Relaxed structures from a DFT study of Co at the coincidence interface of Cu(111) with Ta-terminated rock-salt TaN(111)

They can include metastable forms and reference structures, such as a clean host or a free molecule. Learned potentials proposed many of the starting structures, and made any amorphous part.

A slab (CoCu90N27Ta36, net moment 1.9 μB), relaxed in r2SCAN with the first 31 atoms held:
154
Lattice="8.849 2.1896 0 -6.3207 6.5687 0 0 0 35.55" pbc="T T F"
N 3.069 7.155 13.028
N 7.215 2.768 13.059
N 2.068 4.055 13.083
N 5.17 4.877 13.058
N -0.067 6.263 13.091
N 1.239 1.227 13.166
N 4.241 1.917 13.184
N -0.879 3.367 13.219
N -2.952 5.534 13.167
Ta 1.726 5.855 14.301
Ta -3.363 7.284 14.332
Ta 0.859 2.966 14.448
Ta 3.802 3.659 14.387
Ta -1.238 5.134 14.439
Ta 4.595 6.515 14.43
Ta -0.328 8.025 14.405
Ta 2.549 8.716 14.428
Ta 6.714 4.328 14.551
Cu 2.815 2.217 16.544
Cu 1.881 4.418 16.527
Cu 0.386 6.465 16.525
Cu 2.893 6.743 16.546
Cu 5.226 2.514 16.648
Cu 4.375 4.782 16.629
Cu -4.516 6.466 16.57
Cu -1.986 6.762 16.557
Cu 0.352 1.827 16.685
Cu 7.64 2.165 16.657
Cu -0.539 4.129 16.67
Cu -2.955 4.54 16.66
Cu -2.065 2.259 17.023
Ta -1.972 2.309 6.517
Ta 0.164 0.095 6.564
Ta 3.098 0.857 6.597
Ta 5.985 1.534 6.603
Ta 0.989 3.023 6.597
Ta 3.887 3.721 6.605
Ta -4.098 4.518 6.565
Ta -1.142 5.234 6.598
Ta 1.825 5.958 6.771
N -0.33 1.807 7.838
N 5.634 3.295 7.777
N -2.409 3.968 7.845
N 0.339 4.531 7.947
N 3.698 5.441 7.87
N -4.488 6.206 7.859
N 1.381 7.847 7.859
N 2.627 2.467 7.966
N -1.629 6.893 7.967
Ta 2.208 4.316 8.974
Ta 0.203 6.407 8.977
Ta 3.05 7.137 9.14
Ta 1.235 1.207 9.244
Ta 4.443 2.147 9.247
Ta 7.238 2.853 9.247
Ta 5.263 4.907 9.248
Ta -0.884 3.35 9.287
Ta -2.943 5.561 9.256
N 3.083 0.851 10.247
N 1.027 3.057 10.321
N -1.098 5.266 10.32
N 3.734 3.795 10.463
N 1.742 5.875 10.495
N -0.267 7.945 10.476
N 4.604 6.54 10.611
N 2.518 8.709 10.621
N 6.735 4.345 10.8
Ta 5.391 3.071 11.746
Ta -4.461 6.226 11.73
Ta -0.267 1.834 11.767
Ta 2.562 2.367 11.755
Ta -2.373 4.015 11.764
Ta 0.362 4.545 11.762
Ta -1.74 6.815 11.755
Ta 3.385 5.316 11.922
Ta 1.241 7.537 11.934
Cu 1.716 5.87 18.647
Cu 1.739 1.465 18.728
Cu 4.212 1.502 18.719
Cu 3.029 3.701 18.652
Cu -0.816 5.83 18.661
Cu -3.317 5.907 18.73
Cu 4.266 5.97 18.726
Cu 0.357 8.028 18.738
Cu 2.939 8.095 18.665
Cu 0.533 3.615 18.751
Cu -0.812 1.446 18.878
Cu -2.036 3.724 18.882
Cu 5.469 3.705 18.862
Cu 2.977 5.138 20.749
Cu 0.473 0.749 20.833
Cu 2.981 0.76 20.818
Cu 1.738 2.942 20.802
Cu 4.224 2.938 20.827
Cu 0.452 5.138 20.759
Cu -4.61 5.157 20.791
Cu -2.078 5.165 20.84
Cu -0.83 7.313 20.796
Cu 1.714 7.325 20.754
Cu -0.793 2.95 20.861
Cu 6.76 2.929 20.857
Cu 5.496 5.155 20.854
Cu 1.709 4.403 22.846
Cu 0.45 6.591 22.845
Cu 2.976 6.585 22.84
Cu -2.08 2.209 22.898
Cu 0.456 2.208 22.89
Cu 2.972 2.208 22.89
Cu 5.496 2.205 22.886
Cu 8.039 2.201 22.874
Cu -3.347 4.407 22.887
Cu -0.812 4.41 22.881
Cu 4.229 4.4 22.875
Cu -4.604 6.585 22.886
Cu -2.081 6.598 22.893
Cu -0.819 1.474 24.944
Cu -2.083 3.672 24.947
Cu 0.444 3.672 24.937
Cu 2.966 3.671 24.935
Cu 5.495 3.669 24.943
Cu -0.816 5.863 24.939
Cu 1.709 5.859 24.917
Cu 4.236 5.861 24.935
Cu 0.444 8.047 24.932
Cu 2.974 8.042 24.933
Cu 1.708 1.477 24.95
Cu 4.235 1.48 24.956
Cu -3.345 5.86 24.953
Cu 0.441 0.738 26.998
Cu 2.967 0.744 27.011
Cu -0.82 2.929 26.998
Cu 1.704 2.932 26.999
Cu 4.228 2.934 27.001
Cu 6.76 2.93 26.994
Cu -4.617 5.119 27.001
Co -2.083 5.122 27.019
Cu 0.447 5.123 26.993
Cu 2.967 5.122 26.991
Cu 5.495 5.12 26.999
Cu -0.821 7.314 27.001
Cu 1.706 7.31 26.988
Cu -2.087 2.198 29.036
Cu 0.442 2.196 29.041
Cu 2.967 2.202 29.048
Cu 5.497 2.203 29.041
Cu 8.025 2.198 29.036
Cu -3.353 4.387 29.048
Cu -0.817 4.386 29.046
Cu 1.708 4.388 29.041
Cu 4.231 4.388 29.043
Cu -4.618 6.577 29.044
Cu 0.443 6.579 29.035
Cu 2.967 6.577 29.038
Cu -2.086 6.584 29.051

A slab (CoCu91N27Ta36, net moment 2.4 μB), relaxed in r2SCAN with the first 31 atoms held:
155
Lattice="8.849 2.1896 0 -6.3207 6.5687 0 0 0 35.55" pbc="T T F"
N 3.069 7.155 13.028
N 7.215 2.768 13.059
N 2.068 4.055 13.083
N 5.17 4.877 13.058
N -0.067 6.263 13.091
N 1.239 1.227 13.166
N 4.241 1.917 13.184
N -0.879 3.367 13.219
N -2.952 5.534 13.167
Ta 1.726 5.855 14.301
Ta -3.363 7.284 14.332
Ta 0.859 2.966 14.448
Ta 3.802 3.659 14.387
Ta -1.238 5.134 14.439
Ta 4.595 6.515 14.43
Ta -0.328 8.025 14.405
Ta 2.549 8.716 14.428
Ta 6.714 4.328 14.551
Cu 2.815 2.217 16.544
Cu 1.881 4.418 16.527
Cu 0.386 6.465 16.525
Cu 2.893 6.743 16.546
Cu 5.226 2.514 16.648
Cu 4.375 4.782 16.629
Cu -4.516 6.466 16.57
Cu -1.986 6.762 16.557
Cu 0.352 1.827 16.685
Cu 7.64 2.165 16.657
Cu -0.539 4.129 16.67
Cu -2.955 4.54 16.66
Cu -2.065 2.259 17.023
Co 1.468 1.335 4.746
Ta 0.144 0.098 6.493
Ta -1.973 2.31 6.485
Ta -4.07 4.507 6.514
Ta 3.146 0.862 6.558
Ta 6.013 1.56 6.605
Ta 0.999 3.055 6.558
Ta 3.913 3.742 6.59
Ta -1.118 5.244 6.604
Ta 1.843 5.97 6.761
N -0.312 1.807 7.795
N 5.648 3.313 7.774
N -2.405 3.968 7.824
N 3.699 5.482 7.845
N -4.487 6.213 7.787
N 1.411 7.822 7.877
N 2.618 2.477 7.95
N 0.357 4.544 7.968
N -1.6 6.884 7.985
Ta 2.234 4.334 8.986
Ta 0.219 6.409 8.986
Ta 1.234 1.179 9.196
Ta 4.443 2.156 9.247
Ta 7.268 2.853 9.236
Ta 5.259 4.926 9.239
Ta -2.97 5.561 9.223
Ta 3.1 7.17 9.187
Ta -0.873 3.347 9.271
N 3.081 0.854 10.23
N 1.035 3.039 10.298
N -1.117 5.261 10.307
N 3.738 3.801 10.469
N 1.746 5.882 10.515
N -0.258 7.957 10.475
N 4.628 6.531 10.653
N 2.516 8.726 10.654
N 6.733 4.347 10.786
Ta 2.557 2.367 11.747
Ta 5.388 3.076 11.744
Ta 0.36 4.536 11.748
Ta -4.452 6.232 11.729
Ta -1.738 6.816 11.746
Ta -0.267 1.851 11.771
Ta -2.355 4.018 11.771
Ta 3.377 5.318 11.929
Ta 1.241 7.536 11.943
Cu 1.718 5.874 18.647
Cu 1.741 1.47 18.728
Cu 4.214 1.506 18.72
Cu 3.031 3.705 18.651
Cu -0.813 5.835 18.662
Cu -3.314 5.912 18.729
Cu 4.268 5.975 18.725
Cu 0.359 8.033 18.739
Cu 2.941 8.099 18.665
Cu 0.535 3.62 18.751
Cu -0.809 1.451 18.879
Cu -2.033 3.728 18.881
Cu 5.47 3.709 18.862
Cu 2.981 5.146 20.748
Cu 0.478 0.756 20.833
Cu 2.985 0.768 20.818
Cu 1.742 2.949 20.801
Cu 4.227 2.945 20.827
Cu 0.455 5.146 20.76
Cu -4.606 5.164 20.79
Cu -2.074 5.173 20.839
Cu -0.826 7.321 20.797
Cu 1.717 7.333 20.755
Cu 6.764 2.938 20.858
Cu -0.789 2.957 20.861
Cu 5.5 5.163 20.854
Cu 1.714 4.413 22.845
Cu 0.455 6.601 22.846
Cu 2.98 6.595 22.84
Cu -2.076 2.22 22.899
Cu 0.46 2.217 22.889
Cu 2.976 2.217 22.89
Cu 5.501 2.216 22.887
Cu 8.044 2.21 22.875
Cu -3.342 4.417 22.887
Cu -0.808 4.42 22.881
Cu 4.234 4.409 22.874
Cu -4.598 6.594 22.887
Cu -2.076 6.607 22.893
Cu -0.813 1.486 24.946
Cu -2.077 3.684 24.946
Cu 0.451 3.682 24.934
Cu 2.972 3.683 24.936
Cu 5.501 3.682 24.945
Cu -0.81 5.875 24.937
Cu 1.714 5.871 24.918
Cu 4.24 5.871 24.932
Cu 0.45 8.059 24.934
Cu 2.98 8.053 24.935
Cu 1.714 1.488 24.951
Cu 4.24 1.494 24.953
Cu -3.34 5.871 24.952
Cu 0.448 0.75 27
Cu 2.975 0.754 27.008
Cu -0.816 2.943 26.996
Cu 1.709 2.944 26.998
Cu 4.235 2.946 27.001
Cu 6.766 2.944 26.996
Cu -4.609 5.132 26.999
Cu -2.077 5.136 27.001
Cu 0.449 5.134 26.99
Cu 2.973 5.135 26.99
Cu 5.502 5.136 26.997
Cu -0.815 7.324 26.999
Cu 1.711 7.322 26.99
Cu -2.082 2.212 29.037
Cu 0.446 2.21 29.039
Cu 2.974 2.212 29.044
Cu 5.503 2.213 29.039
Cu 8.031 2.21 29.037
Cu -3.344 4.402 29.04
Cu -0.815 4.401 29.038
Cu 1.711 4.401 29.035
Cu 4.238 4.403 29.038
Cu -4.61 6.589 29.044
Cu -2.079 6.591 29.044
Cu 0.448 6.59 29.036
Cu 2.975 6.59 29.036

A slab (CoCu91N27Ta36, net moment 2.4 μB), relaxed in r2SCAN with the first 31 atoms held:
155
Lattice="8.849 2.1896 0 -6.3207 6.5687 0 0 0 35.55" pbc="T T F"
N 3.069 7.155 13.028
N 7.215 2.768 13.059
N 2.068 4.055 13.083
N 5.17 4.877 13.058
N -0.067 6.263 13.091
N 1.239 1.227 13.166
N 4.241 1.917 13.184
N -0.879 3.367 13.219
N -2.952 5.534 13.167
Ta 1.726 5.855 14.301
Ta -3.363 7.284 14.332
Ta 0.859 2.966 14.448
Ta 3.802 3.659 14.387
Ta -1.238 5.134 14.439
Ta 4.595 6.515 14.43
Ta -0.328 8.025 14.405
Ta 2.549 8.716 14.428
Ta 6.714 4.328 14.551
Cu 2.815 2.217 16.544
Cu 1.881 4.418 16.527
Cu 0.386 6.465 16.525
Cu 2.893 6.743 16.546
Cu 5.226 2.514 16.648
Cu 4.375 4.782 16.629
Cu -4.516 6.466 16.57
Cu -1.986 6.762 16.557
Cu 0.352 1.827 16.685
Cu 7.64 2.165 16.657
Cu -0.539 4.129 16.67
Cu -2.955 4.54 16.66
Cu -2.065 2.259 17.023
Co -0.699 3.527 4.744
Ta 0.174 0.109 6.495
Ta -1.978 2.298 6.462
Ta -4.082 4.528 6.497
Ta 3.122 0.878 6.585
Ta 6.016 1.566 6.617
Ta 1.022 3.043 6.558
Ta 3.922 3.747 6.619
Ta -1.116 5.264 6.559
Ta 1.854 5.983 6.74
N -0.311 1.811 7.791
N 5.634 3.293 7.812
N -2.399 3.981 7.793
N 3.679 5.511 7.846
N -4.486 6.207 7.808
N 1.452 7.823 7.838
N 0.356 4.543 7.943
N 2.644 2.471 7.973
N -1.622 6.909 7.974
Ta 2.23 4.329 8.977
Ta 0.22 6.424 8.981
Ta 1.224 1.184 9.214
Ta 7.278 2.84 9.232
Ta -0.882 3.351 9.247
Ta 5.253 4.952 9.231
Ta -2.962 5.544 9.219
Ta 3.099 7.182 9.202
Ta 4.436 2.139 9.273
N 3.076 0.838 10.233
N 1.027 3.047 10.296
N -1.107 5.265 10.295
N 3.743 3.811 10.467
N 1.745 5.877 10.507
N -0.25 7.949 10.479
N 4.628 6.536 10.663
N 2.514 8.731 10.671
N 6.73 4.342 10.771
Ta 2.559 2.37 11.744
Ta 5.392 3.068 11.741
Ta 0.358 4.54 11.745
Ta -4.453 6.234 11.731
Ta -1.735 6.813 11.746
Ta -0.268 1.852 11.771
Ta -2.355 4.013 11.768
Ta 3.376 5.318 11.93
Ta 1.242 7.529 11.94
Cu 1.717 5.873 18.647
Cu 1.74 1.468 18.728
Cu 4.214 1.505 18.72
Cu 3.03 3.704 18.651
Cu -0.814 5.833 18.662
Cu -3.315 5.911 18.729
Cu 4.268 5.973 18.725
Cu 0.358 8.031 18.738
Cu 2.94 8.098 18.665
Cu 0.534 3.618 18.751
Cu -0.81 1.45 18.879
Cu -2.034 3.727 18.881
Cu 5.469 3.708 18.862
Cu 2.981 5.144 20.748
Cu 0.477 0.754 20.833
Cu 2.984 0.765 20.818
Cu 1.741 2.947 20.801
Cu 4.226 2.943 20.827
Cu 0.454 5.144 20.76
Cu -4.607 5.162 20.79
Cu -2.075 5.171 20.839
Cu -0.827 7.319 20.797
Cu 1.716 7.33 20.754
Cu 6.763 2.936 20.858
Cu -0.79 2.955 20.861
Cu 5.499 5.16 20.854
Cu 1.713 4.41 22.845
Cu 0.453 6.598 22.846
Cu 2.978 6.592 22.84
Cu -2.077 2.217 22.899
Cu 0.459 2.214 22.889
Cu 2.975 2.214 22.89
Cu 5.5 2.213 22.886
Cu 8.043 2.207 22.875
Cu -3.343 4.414 22.887
Cu -0.809 4.417 22.881
Cu 4.233 4.406 22.874
Cu -4.6 6.591 22.887
Cu -2.078 6.604 22.893
Cu -0.815 1.483 24.945
Cu -2.079 3.681 24.946
Cu 0.45 3.679 24.934
Cu 2.97 3.68 24.935
Cu 5.499 3.678 24.944
Cu -0.812 5.872 24.937
Cu 1.712 5.867 24.918
Cu 4.238 5.868 24.932
Cu 2.978 8.049 24.935
Cu 0.448 8.055 24.934
Cu 1.712 1.484 24.951
Cu 4.239 1.49 24.953
Cu -3.342 5.868 24.952
Cu 0.446 0.746 27
Cu 2.974 0.75 27.007
Cu -0.817 2.939 26.996
Cu 1.707 2.94 26.998
Cu 4.233 2.942 27.001
Cu 6.764 2.94 26.996
Cu -4.611 5.128 26.999
Cu -2.079 5.132 27.001
Cu 0.447 5.131 26.99
Cu 2.971 5.131 26.99
Cu 5.5 5.132 26.997
Cu -0.817 7.321 26.999
Cu 1.709 7.318 26.99
Cu -2.084 2.208 29.037
Cu 0.444 2.206 29.039
Cu 2.972 2.208 29.044
Cu 5.501 2.209 29.039
Cu 8.029 2.207 29.037
Cu -3.346 4.398 29.04
Cu -0.817 4.397 29.038
Cu 1.709 4.397 29.035
Cu 4.236 4.399 29.038
Cu -4.612 6.585 29.044
Cu -2.081 6.588 29.044
Cu 0.447 6.586 29.036
Cu 2.973 6.586 29.036

A slab (CoCu90N27Ta36, net moment 1.9 μB), relaxed in r2SCAN with the first 31 atoms held:
154
Lattice="8.849 2.1896 0 -6.3207 6.5687 0 0 0 35.55" pbc="T T F"
N 3.069 7.155 13.028
N 7.215 2.768 13.059
N 2.068 4.055 13.083
N 5.17 4.877 13.058
N -0.067 6.263 13.091
N 1.239 1.227 13.166
N 4.241 1.917 13.184
N -0.879 3.367 13.219
N -2.952 5.534 13.167
Ta 1.726 5.855 14.301
Ta -3.363 7.284 14.332
Ta 0.859 2.966 14.448
Ta 3.802 3.659 14.387
Ta -1.238 5.134 14.439
Ta 4.595 6.515 14.43
Ta -0.328 8.025 14.405
Ta 2.549 8.716 14.428
Ta 6.714 4.328 14.551
Cu 2.815 2.217 16.544
Cu 1.881 4.418 16.527
Cu 0.386 6.465 16.525
Cu 2.893 6.743 16.546
Cu 5.226 2.514 16.648
Cu 4.375 4.782 16.629
Cu -4.516 6.466 16.57
Cu -1.986 6.762 16.557
Cu 0.352 1.827 16.685
Cu 7.64 2.165 16.657
Cu -0.539 4.129 16.67
Cu -2.955 4.54 16.66
Cu -2.065 2.259 17.023
Ta -1.975 2.306 6.518
Ta 0.162 0.092 6.566
Ta 3.095 0.854 6.597
Ta 5.982 1.531 6.603
Ta 0.988 3.021 6.598
Ta 3.884 3.719 6.605
Ta -4.1 4.517 6.567
Ta -1.144 5.232 6.598
Ta 1.823 5.956 6.772
N -0.332 1.806 7.838
N 5.631 3.293 7.779
N -2.41 3.966 7.846
N 0.337 4.529 7.947
N 3.697 5.438 7.871
N -4.49 6.205 7.862
N 1.377 7.846 7.86
N 2.627 2.466 7.966
N -1.63 6.894 7.967
Ta 2.206 4.314 8.974
Ta 0.202 6.404 8.977
Ta 3.046 7.134 9.136
Ta 1.234 1.209 9.245
Ta 4.442 2.146 9.249
Ta 7.236 2.854 9.248
Ta 5.263 4.905 9.249
Ta -0.884 3.349 9.287
Ta -2.941 5.56 9.256
N 3.082 0.85 10.247
N 1.026 3.057 10.323
N -1.097 5.265 10.321
N 3.733 3.794 10.463
N 1.742 5.875 10.495
N -0.267 7.944 10.476
N 4.603 6.541 10.609
N 2.519 8.707 10.618
N 6.735 4.345 10.801
Ta 5.391 3.071 11.746
Ta -4.461 6.226 11.73
Ta -0.267 1.832 11.766
Ta 2.562 2.366 11.755
Ta -2.374 4.015 11.763
Ta 0.362 4.545 11.763
Ta -1.741 6.816 11.755
Ta 3.385 5.316 11.922
Ta 1.241 7.537 11.934
Cu 1.718 5.873 18.647
Cu 1.741 1.469 18.729
Cu 4.215 1.505 18.72
Cu 3.031 3.705 18.652
Cu -0.813 5.834 18.662
Cu -3.315 5.911 18.729
Cu 4.268 5.974 18.725
Cu 0.359 8.032 18.739
Cu 2.941 8.098 18.665
Cu 0.536 3.619 18.75
Cu -0.81 1.45 18.879
Cu -2.033 3.727 18.881
Cu 5.47 3.708 18.862
Cu 2.982 5.145 20.749
Cu 0.478 0.755 20.833
Cu 2.985 0.766 20.818
Cu 1.742 2.949 20.802
Cu 4.227 2.944 20.827
Cu 0.456 5.145 20.759
Cu -4.606 5.163 20.791
Cu -2.074 5.172 20.839
Cu -0.825 7.319 20.798
Cu 1.718 7.332 20.755
Cu 6.764 2.936 20.858
Cu -0.788 2.957 20.86
Cu 5.5 5.16 20.853
Cu 1.714 4.412 22.846
Cu 0.455 6.599 22.847
Cu 2.98 6.594 22.842
Cu -2.074 2.219 22.897
Cu 0.46 2.216 22.889
Cu 2.976 2.215 22.889
Cu 5.502 2.214 22.887
Cu 8.044 2.208 22.876
Cu -3.343 4.413 22.886
Cu -0.807 4.418 22.881
Cu 4.234 4.407 22.874
Cu -4.598 6.593 22.887
Cu -2.076 6.605 22.893
Cu -0.811 1.484 24.947
Cu -2.076 3.681 24.945
Cu 0.452 3.68 24.936
Cu 2.973 3.681 24.934
Cu 5.505 3.682 24.94
Cu -3.34 5.864 24.949
Cu -0.81 5.873 24.937
Cu 1.714 5.869 24.921
Cu 4.238 5.867 24.935
Cu 0.45 8.056 24.934
Cu 2.981 8.051 24.939
Cu 1.714 1.484 24.95
Cu 4.24 1.492 24.954
Cu 2.975 0.741 27.003
Cu 0.449 0.751 27.006
Cu -0.817 2.941 26.998
Cu 1.713 2.94 26.997
Cu 6.768 2.943 26.996
Cu 4.244 2.95 26.994
Cu -4.612 5.127 27.001
Cu -2.077 5.131 27
Cu 0.447 5.133 26.993
Cu 2.969 5.131 26.995
Cu 5.502 5.136 26.997
Cu -0.817 7.323 26.998
Cu 1.71 7.322 26.994
Cu -2.095 2.208 29.039
Cu 0.433 2.213 29.048
Co 2.973 2.21 29.014
Cu 5.51 2.207 29.042
Cu 8.038 2.211 29.039
Cu -3.346 4.404 29.042
Cu -0.821 4.396 29.04
Cu 1.695 4.406 29.045
Cu 4.23 4.399 29.045
Cu -2.067 6.584 29.048
Cu 0.45 6.592 29.038
Cu 2.973 6.587 29.038
Cu -4.604 6.589 29.053

A slab (CoCu91N27Ta36, net moment 2.2 μB), relaxed in r2SCAN with the first 31 atoms held:
155
Lattice="8.849 2.1896 0 -6.3207 6.5687 0 0 0 35.55" pbc="T T F"
N 3.069 7.155 13.028
N 7.215 2.768 13.059
N 2.068 4.055 13.083
N 5.17 4.877 13.058
N -0.067 6.263 13.091
N 1.239 1.227 13.166
N 4.241 1.917 13.184
N -0.879 3.367 13.219
N -2.952 5.534 13.167
Ta 1.726 5.855 14.301
Ta -3.363 7.284 14.332
Ta 0.859 2.966 14.448
Ta 3.802 3.659 14.387
Ta -1.238 5.134 14.439
Ta 4.595 6.515 14.43
Ta -0.328 8.025 14.405
Ta 2.549 8.716 14.428
Ta 6.714 4.328 14.551
Cu 2.815 2.217 16.544
Cu 1.881 4.418 16.527
Cu 0.386 6.465 16.525
Cu 2.893 6.743 16.546
Cu 5.226 2.514 16.648
Cu 4.375 4.782 16.629
Cu -4.516 6.466 16.57
Cu -1.986 6.762 16.557
Cu 0.352 1.827 16.685
Cu 7.64 2.165 16.657
Cu -0.539 4.129 16.67
Cu -2.955 4.54 16.66
Cu -2.065 2.259 17.023
Co 2.617 2.465 4.77
Ta 0.174 0.132 6.476
Ta -1.975 2.323 6.535
Ta 3.892 3.74 6.546
Ta 3.119 0.839 6.559
Ta 5.984 1.558 6.575
Ta 0.98 3.054 6.563
Ta -4.083 4.516 6.554
Ta -1.134 5.242 6.618
Ta 1.832 5.977 6.739
N -0.312 1.8 7.827
N 5.641 3.295 7.777
N -4.514 6.222 7.827
N 1.425 7.848 7.79
N -2.411 3.988 7.852
N 3.674 5.491 7.871
N 2.63 2.493 7.956
N 0.352 4.574 7.974
N -1.604 6.898 7.982
Ta 2.22 4.34 8.978
Ta 0.226 6.448 8.99
Ta 1.222 1.188 9.233
Ta 4.452 2.154 9.244
Ta 7.268 2.826 9.241
Ta 5.265 4.917 9.237
Ta -2.968 5.579 9.246
Ta 3.06 7.184 9.187
Ta -0.881 3.358 9.278
N 3.082 0.87 10.24
N 1.029 3.054 10.307
N -1.106 5.273 10.299
N 3.736 3.803 10.458
N 1.738 5.876 10.517
N -0.269 7.951 10.496
N 4.619 6.529 10.627
N 2.513 8.729 10.674
N 6.738 4.339 10.78
Ta 5.388 3.08 11.742
Ta -4.454 6.222 11.725
Ta -1.744 6.811 11.75
Ta -0.269 1.851 11.772
Ta 2.56 2.374 11.751
Ta -2.362 4.012 11.764
Ta 0.355 4.545 11.754
Ta 3.377 5.32 11.921
Ta 1.243 7.533 11.948
Cu 1.717 5.874 18.647
Cu 1.741 1.469 18.728
Cu 4.214 1.505 18.72
Cu 3.03 3.705 18.651
Cu -0.813 5.834 18.662
Cu -3.315 5.911 18.729
Cu 4.268 5.974 18.725
Cu 0.358 8.032 18.738
Cu 2.941 8.099 18.665
Cu 0.535 3.619 18.751
Cu -0.81 1.45 18.879
Cu -2.034 3.727 18.881
Cu 5.47 3.709 18.862
Cu 2.981 5.145 20.748
Cu 0.477 0.756 20.833
Cu 2.984 0.766 20.818
Cu 1.741 2.948 20.801
Cu 4.226 2.944 20.827
Cu 0.455 5.145 20.76
Cu -4.607 5.163 20.79
Cu -2.074 5.172 20.839
Cu -0.826 7.32 20.797
Cu 1.717 7.332 20.755
Cu 6.763 2.937 20.857
Cu -0.79 2.956 20.861
Cu 5.499 5.162 20.854
Cu 1.714 4.412 22.845
Cu 0.454 6.6 22.846
Cu 2.979 6.594 22.84
Cu -2.076 2.219 22.899
Cu 0.46 2.216 22.889
Cu 2.976 2.216 22.89
Cu 5.501 2.214 22.886
Cu 8.043 2.209 22.875
Cu -3.343 4.416 22.887
Cu -0.808 4.419 22.881
Cu 4.233 4.408 22.874
Cu -4.599 6.593 22.887
Cu -2.077 6.606 22.893
Cu -0.814 1.485 24.946
Cu -2.078 3.683 24.946
Cu 0.451 3.681 24.934
Cu 2.971 3.682 24.935
Cu 5.5 3.681 24.945
Cu -0.811 5.874 24.937
Cu 1.713 5.87 24.918
Cu 4.239 5.87 24.932
Cu 0.449 8.058 24.933
Cu 2.979 8.052 24.935
Cu 1.713 1.487 24.951
Cu 4.24 1.493 24.953
Cu -3.341 5.87 24.952
Cu 0.447 0.748 27
Cu 2.975 0.753 27.008
Cu -0.816 2.942 26.996
Cu 1.708 2.942 26.998
Cu 4.234 2.945 27.001
Cu 6.765 2.943 26.996
Cu -4.61 5.131 26.999
Cu -2.078 5.135 27.001
Cu 0.449 5.133 26.99
Cu 2.972 5.134 26.99
Cu 5.501 5.135 26.997
Cu -0.816 7.323 26.999
Cu 1.71 7.321 26.99
Cu -2.083 2.211 29.037
Cu 0.445 2.209 29.039
Cu 2.973 2.211 29.044
Cu 5.502 2.212 29.039
Cu 8.03 2.209 29.037
Cu -3.345 4.401 29.04
Cu -0.816 4.4 29.038
Cu 1.71 4.4 29.035
Cu 4.237 4.402 29.038
Cu -4.611 6.588 29.044
Cu -2.08 6.59 29.044
Cu 0.448 6.589 29.036
Cu 2.974 6.589 29.036
